Relaxed structures from a DFT study of interstitial P in Ta2O5 (C2/c)

They can include metastable forms and reference structures, such as a clean host or a free molecule. Learned potentials proposed many of the starting structures, and made any amorphous part.

A periodic cell (O50PTa20, charge -2, net moment 1 μB), relaxed in DD-RSH-CAM:
71
Lattice="6.4114 -7.3006 0.0282 -7.7548 -2.4335 5.341 -5.068 -7.3006 -5.3974" pbc="T T T"
Ta -0.774 -13.318 -4.134
O -5.416 -6.743 -4.077
Ta -3.64 -6.1 -3.992
Ta -3.641 -10.969 -3.931
O -1.731 -14.916 -3.366
O -1.811 -10.029 -3.369
O -4.352 -9.47 -2.863
O 2.193 -11.946 -2.817
O -0.806 -12.39 -2.577
O -7.216 -9.991 -2.636
O -0.806 -7.57 -2.612
O -3.325 -6.981 -2.057
O -3.292 -11.769 -2.01
O 3.114 -9.407 -2.004
O 0.441 -10.264 -1.652
Ta -1.414 -10.809 -1.46
Ta -7.877 -8.521 -1.47
Ta -1.46 -6.098 -1.472
O -6.06 -12.736 -1.419
O -6.129 -7.812 -1.38
Ta -4.258 -13.332 -1.26
Ta 2.128 -10.936 -1.283
Ta -4.347 -8.491 -1.317
Ta 2.104 -6.081 -1.267
O 0.324 -5.432 -1.322
O -2.594 -9.339 -0.811
O -2.477 -14.302 -0.67
O -8.852 -11.848 -0.708
O 3.969 -6.953 -0.652
O -2.441 -4.551 -0.704
O -4.95 -14.862 -0.164
O -4.99 -9.991 -0.152
O 1.536 -7.566 -0.133
O -4.955 -5.112 -0.145
O 1.474 -2.697 -0.079
O -1.53 -7.088 0.041
O -7.87 -14.318 0.074
O -1.582 -12.016 0.051
O -7.868 -9.472 0.08
O -1.469 -2.179 0.078
O -10.36 -10.068 0.61
O -4.026 -7.665 0.624
O -3.924 -2.774 0.617
O -3.998 -12.509 0.675
O 2.453 -5.19 0.691
P -0.721 -10.598 0.894
Ta -2.164 -8.611 1.145
Ta -8.521 -10.984 1.176
Ta -8.558 -6.153 1.238
Ta -2.12 -3.646 1.2
O -6.768 -11.637 1.263
O -6.755 -6.721 1.324
O -0.34 -4.327 1.322
Ta -4.99 -10.944 1.405
Ta -4.943 -6.117 1.393
O -0.246 -8.775 1.473
Ta 1.579 -8.471 1.453
O -9.552 -7.682 1.937
O -3.109 -5.213 1.965
O -3.325 -10.046 2.066
O -5.74 -9.496 2.545
O 0.953 -6.933 2.586
O -5.54 -4.712 2.643
O -2.192 -7.611 2.787
O -8.609 -5.142 2.768
O -4.625 -7.004 3.325
O -4.603 -2.111 3.335
Ta -2.746 -6.152 3.842
Ta -2.801 -10.918 3.896
O -0.988 -10.332 4.011
Ta -5.604 -3.672 4.127
